Relaxed structures: amorphous Hf67Y33 oxynitride with 28% N

A learned potential made each cell by melting and quenching, and DFT then relaxed it at 0 K.

A cell of the glass, with its volume free (Hf25N17O44Y13), relaxed in r2SCAN+rVV10:
99
Lattice="11.1086 0 0 0 11.1086 0 0 0 11.1086" pbc="T T T"
O 2.604 10.126 0.026
Hf 8.573 3.76 0.377
N 7.333 5.497 0.392
Hf 4.022 8.599 0.394
O 3.006 4.633 0.583
O 10.814 10.883 0.662
N 1.784 1.752 0.775
O 4.954 6.854 0.784
Y 0.707 8.9 0.844
O 9.944 2.192 1.353
O 7.558 8.244 1.374
O 7.786 11.027 1.422
Hf 3.391 0.35 1.47
N 4.842 9.928 1.822
O 0.786 5.811 1.998
Hf 6.603 6.536 2.029
O 2.838 8.123 2.101
Hf 0.396 1.043 2.198
Y 5.422 3.079 2.188
N 7.61 3.186 2.283
Y 2.997 5.936 2.341
Hf 8.451 1.356 2.638
O 10.769 8.381 2.599
Hf 6.928 9.582 2.727
O 5.111 5.08 2.777
O 1.853 10.733 2.793
O 3.898 1.662 2.903
Y 10.279 6.362 3.362
O 7.905 6.052 3.541
Hf 4.01 8.998 3.55
O 10.01 0.252 3.558
N 5.78 7.959 3.608
O 7.021 0.273 3.868
O 0.999 2.027 3.892
Hf 7.889 4 4.266
O 9.896 4.294 4.272
O 2.703 5.127 4.318
Y 0.444 9.254 4.328
O 5.917 3.108 4.525
N 8.215 8.929 4.493
Hf 2.631 0.969 4.586
O 8.517 2.089 4.742
O 2.466 8.364 4.765
N 4.158 10.584 4.874
Hf 4.326 4.29 5.119
O 0.029 7.217 5.132
Hf 7.033 7.313 5.138
Hf 8.479 10.813 5.206
Y 10.623 2.573 5.413
O 5.379 5.98 5.473
Y 5.623 1.173 5.83
N 3.498 2.326 5.809
N 1.487 10.791 5.908
O 7.666 5.093 5.984
Y 1.788 6.24 5.969
Hf 3.123 9.606 6.407
O 9.859 0.551 6.542
O 0.856 3.926 6.685
N 7.277 10.878 6.837
O 6.252 8.037 6.929
N 3.648 4.773 7.042
N 3.334 7.617 7.054
Hf 4.946 6.374 7.444
Hf 2.641 3.15 7.505
N 6.614 2.446 7.619
O 4.451 10.766 7.642
O 9.545 3.007 7.675
Hf 7.715 4.278 7.78
Y 0.27 10.657 7.823
Hf 8.36 1.191 8.031
O 9.257 5.715 8.115
Hf 6.304 9.644 8.263
Hf 10.848 4.539 8.381
O 0.978 6.276 8.36
O 2.066 9.506 8.449
N 6.476 5.564 8.742
O 1.494 0.868 8.948
O 3.858 2.123 8.85
Hf 2.427 7.527 8.856
O 9.759 0.274 9.261
Hf 3.299 11.053 9.341
O 6.921 0.198 9.44
O 4.03 6.399 9.387
O 7.657 8.696 9.382
N 1.452 3.584 9.473
Hf 5.994 2.004 9.574
O 4.646 9.278 9.677
Y 8.613 6.766 9.922
N 7.899 2.672 9.978
Y 11.059 1.795 10.375
N 10.138 4.598 10.442
Hf 5.465 5.395 10.472
O 10.173 8.209 10.635
Hf 2.974 2.916 10.677
Y 8.772 10.009 10.829
O 4.371 1.011 10.916
O 5.163 3.442 10.916
O 2.14 7.483 10.876
Y 1.007 5.468 11.034

A cell of the glass, with its volume free (Hf27N18O45Y12), relaxed in r2SCAN+rVV10:
102
Lattice="11.0929 0 0 0 11.0929 0 0 0 11.0929" pbc="T T T"
Hf 1.086 1.344 0.145
Y 1.414 8.234 0.084
O 8.768 2.266 0.248
Y 5.621 8.155 0.36
N 1.931 5.955 0.468
O 10.327 8.463 0.464
O 9.996 5.725 0.603
O 5.272 6.113 0.656
Hf 0.526 4.448 0.833
O 1.672 10.429 0.775
O 7.199 4.326 0.986
O 3.558 1.301 1.103
N 7.754 7.585 1.056
Hf 3.571 10.334 1.285
O 4.211 4.155 1.517
Hf 7.936 9.856 1.471
N 3.475 8.255 1.649
N 1.495 2.835 1.729
Hf 3.43 6.108 1.796
Hf 9.639 7.206 1.911
N 6.008 9.686 2.092
Y 8.335 2.633 2.339
O 10.663 0.862 2.363
O 10.22 3.917 2.441
Hf 6.836 5.819 2.364
Hf 3.418 2.66 2.585
O 7.918 0.436 2.666
O 9.151 9.025 2.949
O 5.388 2.066 3.132
O 3.882 10.675 3.309
N 5.36 6.789 3.374
Hf 6.085 0.242 3.519
Hf 0.304 2.456 3.542
O 8.36 6.51 3.478
O 10.917 6.729 3.502
Hf 4.668 8.673 3.486
O 7.141 4.197 3.666
O 2.61 6.074 3.651
Hf 10.325 10.523 3.722
O 0.92 9.383 3.887
N 2.339 2.154 4.282
O 9.387 2.622 4.424
O 4.27 4.239 4.398
Hf 1.383 7.471 4.45
Y 9.647 4.893 4.571
O 0.64 4.192 4.778
O 6.05 9.599 4.824
Y 2.2 11.064 4.795
Y 7.954 8.246 4.929
O 0.059 0.781 4.967
Hf 5.925 3.072 4.986
O 3.437 8.131 5.103
Hf 4.514 6.113 5.192
N 6.727 1.16 5.278
O 9.009 10.204 5.288
Hf 2.425 3.815 5.569
O 3.989 0.38 5.875
Y 8.938 1.234 6.093
O 8.982 6.758 6.198
O 7.28 3.568 6.438
N 6.223 6.292 6.402
O 0.93 7.594 6.371
O 3.04 5.604 6.49
Hf 5.693 10.94 6.546
O 4.528 2.912 6.614
O 9.811 4.535 6.877
O 1.937 10.729 7.03
N 1.772 3.107 7.389
Hf 7.889 5.244 7.373
Y 2.895 8.61 7.459
Hf 3.013 1.378 7.558
Hf 10.505 6.916 7.613
N 5.222 9.166 7.554
O 10.274 1.348 7.946
O 7.46 0.513 8.054
Y 6.221 2.68 8.219
Hf 10.959 3.365 8.199
Hf 5.648 7.293 8.154
N 4.909 0.801 8.358
O 0.54 5.515 8.524
N 10.051 8.674 8.503
Y 0.365 10.49 8.568
Y 2.624 5.041 8.737
O 8.561 3.086 8.762
O 3.831 6.932 8.802
O 8.882 6.231 8.964
O 6.507 4.889 9.127
O 1.743 8.877 9.208
Hf 6.285 10.237 9.291
N 2.267 1.127 9.547
N 6.788 8.195 9.516
O 3.993 3.535 9.667
Hf 8.913 1.138 9.762
Hf 8.815 8.198 10.016
Hf 4.237 1.289 10.247
N 0.13 3.309 10.275
O 10.65 0.358 10.383
O 6.06 2.311 10.507
Y 8.722 4.405 10.483
N 8.031 10.344 10.554
N 4.771 10.338 10.688
Hf 5.442 4.23 10.895

A cell of the glass, with its volume free (Hf25N17O44Y13), relaxed in r2SCAN+rVV10:
99
Lattice="10.9687 0 0 0 10.9687 0 0 0 10.9687" pbc="T T T"
O 10.914 4.42 0.076
O 7.209 9.036 0.085
O 3.764 9.69 0.156
N 0.386 7.679 0.525
O 5.764 6.018 0.801
O 1.191 10.656 1.016
Hf 5.673 1.958 1.201
O 7.275 3.283 1.271
N 2.168 3.375 1.307
N 9.645 9.888 1.516
N 10.215 2.099 1.629
Y 3.848 5.418 1.65
Hf 7.506 5.405 1.575
O 3.439 7.679 1.668
Hf 7.684 9.801 1.887
Hf 0.129 4.049 2.093
O 8.215 7.314 2.239
Hf 4.105 9.609 2.167
N 4.202 0.767 2.292
Hf 10.932 0.292 2.481
O 7.061 0.744 2.483
O 4.866 3.543 2.464
Y 10.377 7.817 2.639
Hf 8.43 2.38 2.756
N 9.071 4.413 2.913
O 5.869 8.965 2.862
Hf 2.844 2.236 2.992
O 0.602 5.902 3.006
O 6.571 5.729 3.652
O 1.059 3.364 3.814
O 3.691 5.607 3.846
O 3.019 9.243 3.787
O 8.348 9.334 3.832
N 1.534 0.807 3.863
O 9.672 1.122 4.015
O 0.013 9.544 4.03
Hf 7.301 7.65 4.118
Y 5.579 0.945 4.421
N 7.044 2.926 4.397
Hf 5.257 4.195 4.435
O 3.961 2.635 4.669
Hf 8.273 4.719 4.765
Y 1.68 5.196 4.795
Y 4.056 7.636 4.949
O 8.796 6.714 5.087
Hf 1.722 9.955 5.216
Hf 0.437 1.938 5.284
Hf 9.356 10.413 5.351
O 7.422 0.31 5.483
O 6.052 8.063 5.626
O 9.64 3.666 5.763
O 4.754 10.547 5.969
O 6.468 4.664 6.194
O 1.455 3.415 6.381
O 3.828 5.669 6.35
O 0.57 6.118 6.424
N 2.626 8.418 6.393
N 1.802 0.669 6.612
N 9.986 1.057 6.597
O 8.403 9.144 6.647
O 0.008 9.545 6.559
Y 8.049 2.153 6.656
Hf 6.46 9.799 6.72
Y 9.887 7.588 7.002
O 4.692 2.641 7.251
Hf 2.671 2.273 7.619
Y 10.726 4.231 7.607
Hf 5.036 4.637 7.68
Y 2.372 6.543 7.756
Hf 0.266 0.06 8.002
O 6.971 0.716 7.966
O 9.215 5.832 8.105
Y 3.52 9.699 8.06
O 3.168 4.305 8.61
N 5.916 9.372 8.609
O 8.956 3.267 8.651
O 6.104 6.082 8.69
O 3.694 0.811 8.763
O 6.306 3.526 8.977
O 0.804 5.612 9.041
Hf 5.517 1.696 9.075
Hf 7.761 4.946 9.116
N 1.144 2.291 9.205
O 3.527 7.746 9.223
O 9.947 8.17 9.222
N 1.463 9.877 9.402
N 9.657 0.077 9.53
Hf 7.571 10.447 9.585
Y 5.664 7.698 10.108
Hf 10.316 6.44 10.206
Y 9.917 2.191 10.342
Hf 1.877 4.107 10.317
Hf 10.733 9.581 10.646
Y 2.64 0.706 10.739
N 6.683 0.888 10.66
O 4.373 2.343 10.708
N 8.481 5.697 10.8
O 2.662 5.91 10.874
Hf 2.42 7.975 10.946

A cell of the glass, with its volume free (Hf25N17O44Y13), relaxed in r2SCAN+rVV10:
99
Lattice="11.0207 0 0 0 11.0207 0 0 0 11.0207" pbc="T T T"
O 8.617 8.022 0.042
O 6.006 9.09 0.046
O 8.861 0.459 0.363
N 10.552 6.144 0.494
N 1.884 4.018 0.632
Hf 4.248 8.398 0.604
O 10.276 3.242 0.77
N 0.554 0.799 0.854
Y 7.643 9.84 1.108
Y 6.336 4.012 1.239
O 2.518 6.924 1.156
O 2.412 9.691 1.433
Hf 3.459 2.86 1.537
Y 0.712 8.194 1.602
Hf 8.669 6.538 1.695
Hf 0.289 4.673 1.781
O 4.175 4.906 1.784
Hf 9.755 1.318 2.003
N 5.29 2.275 2.055
O 8.013 2.672 2.236
O 5.795 10.597 2.298
O 7.398 8.019 2.512
Hf 1.799 0.214 2.636
N 7.172 5.396 2.733
O 4.605 7.974 2.669
O 9.842 8.19 2.672
N 9.79 5.335 3.016
Hf 3.039 6.146 3.005
O 2.499 1.993 3.104
N 8.447 11.004 3.101
Hf 6.653 1.346 3.158
O 0.063 0.042 3.444
N 1.602 4.824 3.46
O 1.52 7.543 3.65
O 9.97 2.429 3.848
Hf 6.122 6.878 3.757
Hf 4.934 9.779 3.796
Hf 8.422 4.038 3.873
Hf 8.49 9.017 4.036
O 2.932 10.208 4.089
O 4.256 6.41 4.633
O 6.88 2.725 4.728
Y 10.989 6.069 4.767
N 6.44 8.751 4.806
O 5.525 0.438 4.877
Y 2.132 3.237 4.946
Hf 10.052 0.796 5.128
O 4.221 3.765 5.27
O 6.666 5.727 5.382
O 9.23 7.618 5.453
Y 1.966 8.664 5.466
O 9.355 4.65 5.644
O 8.807 10.228 5.703
O 0.704 1.798 5.996
Hf 5.358 2.172 5.99
O 0.471 10.258 6.035
O 0.988 4.637 6.215
Hf 4.92 5.353 6.354
O 9.041 1.829 6.552
Y 6.74 10.126 6.748
O 3.458 1.626 6.81
O 0.671 7.388 6.758
Y 8.238 6.048 6.877
Hf 1.871 0.397 7.081
Y 10 8.998 7.104
O 2.972 9.699 7.079
Y 10.442 3.361 7.18
O 3.352 6.32 7.161
O 6.352 1.156 7.43
O 5.323 3.634 7.556
Hf 1.533 5.631 7.942
O 6.252 6.017 7.965
O 5.846 8.765 8.064
O 8.297 4.053 8.222
Hf 8.125 1.665 8.432
O 8.861 7.58 8.391
Y 3.796 8.124 8.453
N 8.791 10.71 8.525
O 10.535 5.416 8.732
N 1.226 0.667 8.942
N 2.118 3.883 8.935
Y 3.878 2.455 8.986
Hf 6.457 4.385 9.217
N 10.058 2.364 9.347
O 1.97 6.785 9.513
Y 6.82 7.613 9.674
O 6.892 2.507 9.836
Hf 10.213 0.069 9.923
Hf 10.239 7.442 9.94
Hf 9.446 4.317 10.122
O 3.497 9.494 10.083
O 4.713 4.051 10.346
N 4.661 6.894 10.35
N 0.178 9.21 10.295
Hf 1.036 2.572 10.435
Hf 2.085 10.756 10.608
N 7.703 5.29 10.712
Hf 3.118 5.481 10.692
N 3.025 1.558 10.941

A cell of the glass, with its volume free (Hf27N18O45Y12), relaxed in r2SCAN+rVV10:
102
Lattice="11.2167 0 0 0 11.2167 0 0 0 11.2167" pbc="T T T"
Hf 0.915 2.069 0.046
N 5.357 3.604 0.327
Y 1.178 5.774 0.399
O 9.602 10.828 0.432
Y 0.469 9.72 0.497
O 6.245 6.231 0.774
O 11.146 3.755 0.934
O 5.111 8.453 1.101
Hf 3.437 3.083 1.229
O 8.454 4.468 1.174
O 4.289 11.082 1.212
O 8.601 7.365 1.349
Hf 5.874 1.161 1.54
N 1.774 1.902 1.838
Hf 6.565 4.385 1.832
Hf 3.491 9.223 1.847
N 2.393 4.616 1.986
Hf 6.76 7.869 2.025
O 0.143 6.563 2.177
Hf 8.96 10.431 2.264
O 6.891 10.818 2.288
O 10.49 9.183 2.367
Hf 9.446 5.828 2.477
O 1.63 9.895 2.54
N 4.422 2.011 2.728
N 6.969 2.632 2.938
Hf 0.739 3.355 2.962
N 2.802 7.542 3.041
O 7.415 5.94 3.181
Y 2.742 0.646 3.41
N 9.475 0.763 3.426
O 5.011 4.729 3.428
Hf 0.665 8.14 3.372
O 8.075 8.953 3.615
N 10.021 4.119 3.723
Hf 3.059 5.506 3.66
O 4.212 10.023 3.679
O 5.688 7.852 3.804
Hf 8.711 2.515 3.998
O 9.949 6.998 4.197
N 0.824 1.63 4.305
Y 6.368 10.201 4.435
Hf 5.327 2.629 4.477
N 1.68 4.353 4.644
Hf 6.167 6.027 4.787
Hf 3.802 8.296 4.775
Hf 10.697 0.433 5.172
O 3.547 1.963 5.211
O 1.36 7.25 5.17
O 10.908 9.524 5.217
O 6.343 1.039 5.334
O 4.235 6.378 5.382
Hf 9.021 8.347 5.423
Y 11.111 5.466 5.497
O 6.394 4.169 5.648
O 2.587 9.515 5.829
O 9.044 1.802 5.927
Hf 1.708 2.618 5.936
O 7.464 7.064 6.011
O 5.228 9.232 6.15
O 8.022 10.012 6.119
Hf 0.971 8.542 6.682
N 0.387 1.063 6.912
O 0.193 3.858 6.937
O 10.368 7.46 6.86
Hf 7.325 0.604 7.189
Hf 3.865 9.977 7.545
Hf 10.137 2.37 7.715
O 2.655 2.655 7.723
Y 6.756 4.315 7.839
Y 6.592 8.223 7.812
O 1.475 6.996 7.959
O 6.291 2.134 8.066
O 1.861 9.663 8.215
O 8.913 0.776 8.363
O 8.779 3.798 8.399
O 6.673 10.401 8.478
Y 1.769 0.789 8.688
Y 2.259 4.519 8.732
N 4.001 0.326 8.816
N 4.434 8.573 8.812
O 4.712 4.16 8.859
Hf 10.652 6.983 9.066
N 8.842 8.262 9.052
N 6.557 6.26 9.17
Hf 4.759 2.115 9.482
O 10.934 2.394 9.555
O 0.343 5.097 9.634
Hf 2.537 7.952 9.588
Y 8.524 10.332 9.829
N 3.1 6.096 10.312
Hf 5.05 5.492 10.402
N 0.553 7.871 10.444
N 2.681 2.684 10.46
Y 9.616 3.987 10.487
O 9.508 6.073 10.481
Hf 7.885 7.197 10.519
Y 5.105 10.071 10.524
O 0.916 0.217 10.578
O 6.019 0.994 10.736
O 7.186 9.073 11.151
O 2.772 9.234 11.171

A cell of the glass, with its volume free (Hf25N17O44Y13), relaxed in r2SCAN+rVV10:
99
Lattice="10.9755 0 0 0 10.9755 0 0 0 10.9755" pbc="T T T"
Hf 7.353 1.366 0.095
Hf 8.714 4.774 0.129
N 2.817 2.99 0.519
Hf 5.5 10.006 0.468
N 10.668 3.933 0.615
O 5.92 8.035 0.584
Y 8.275 8.293 0.595
O 4.814 5.095 0.703
N 9.762 6.618 0.707
O 0.109 1.326 0.916
N 5.415 1.598 0.941
O 1.823 9.86 1.238
O 7.369 10.372 1.17
Y 3.118 0.806 1.302
O 9.866 9.948 1.363
O 8.243 1.602 1.9
N 1.444 6.288 1.893
Hf 9.981 2.627 2.12
Y 3.055 4.623 2.129
Y 2.993 8.141 2.056
N 8.357 4.466 2.227
O 4.41 9.999 2.16
Hf 10.542 5.605 2.314
Y 6.458 6.081 2.398
Hf 8.535 10.627 2.937
Y 6.371 2.466 3.02
Y 0.671 10.371 3.029
O 7.681 8.554 3.135
O 2.129 1.112 3.224
O 4.737 7.262 3.236
O 5.202 4.557 3.265
O 10.151 1.063 3.583
N 10.669 3.835 3.622
O 6.912 0.261 3.857
Y 5.604 9.503 3.933
O 1.857 8.593 3.959
O 9.939 6.508 4.137
O 2.754 5.271 4.157
O 4.718 2.042 4.313
O 9.785 9.531 4.308
O 7.318 6.027 4.53
Hf 8.757 4.574 4.608
O 7.502 3.052 4.775
Hf 4.464 5.833 4.853
Y 1.173 6.551 4.903
Hf 3.093 1.219 5.025
Hf 8.394 7.853 5.044
Hf 10.969 2.416 5.168
O 4.027 10.327 5.317
O 6.322 8.121 5.487
O 1.28 10.937 5.456
O 1.855 2.73 5.788
N 3.457 7.319 5.998
Hf 2.393 9.205 5.951
Y 5.865 2.709 6.249
N 9.92 3.826 6.225
Hf 10.381 10.249 6.207
O 4.451 4.416 6.292
O 9.854 1.196 6.401
N 0.62 8.414 6.713
N 8.645 9.156 6.678
N 1.593 5.349 6.785
O 3.853 1.731 6.871
Hf 5.109 8.245 7.045
N 9.161 6.503 7.195
O 7.152 4.08 7.376
O 7.024 1.249 7.542
Hf 2.932 3.711 7.477
Hf 10.795 4.96 7.739
O 6.06 9.812 7.685
Y 8.751 2.544 7.818
Hf 2.303 6.836 7.983
N 3.249 9.119 7.971
O 5.897 6.84 8.163
Hf 10.121 8.117 8.202
Hf 7.915 10.376 8.237
Hf 7.638 5.722 8.27
O 10.205 10.332 8.295
Y 4.768 0.448 8.426
O 1.072 3.413 8.661
O 3.461 5.412 8.766
O 4.426 2.822 8.929
N 0.45 6.548 8.988
O 9.2 4.406 9.09
O 8.542 8.899 9.55
O 8.988 1.059 9.759
Hf 2.393 9.584 9.826
O 6.525 10.957 9.845
O 1.297 0.581 9.86
Y 4.86 6.628 10.148
O 0.29 8.91 10.128
O 7.339 6.103 10.331
N 3.923 10.685 10.373
Hf 10.508 10.795 10.481
Hf 1.048 2.695 10.566
O 7.09 3.31 10.583
N 2.807 7.669 10.594
Hf 4.843 3.229 10.778
Hf 0.767 7.083 10.899
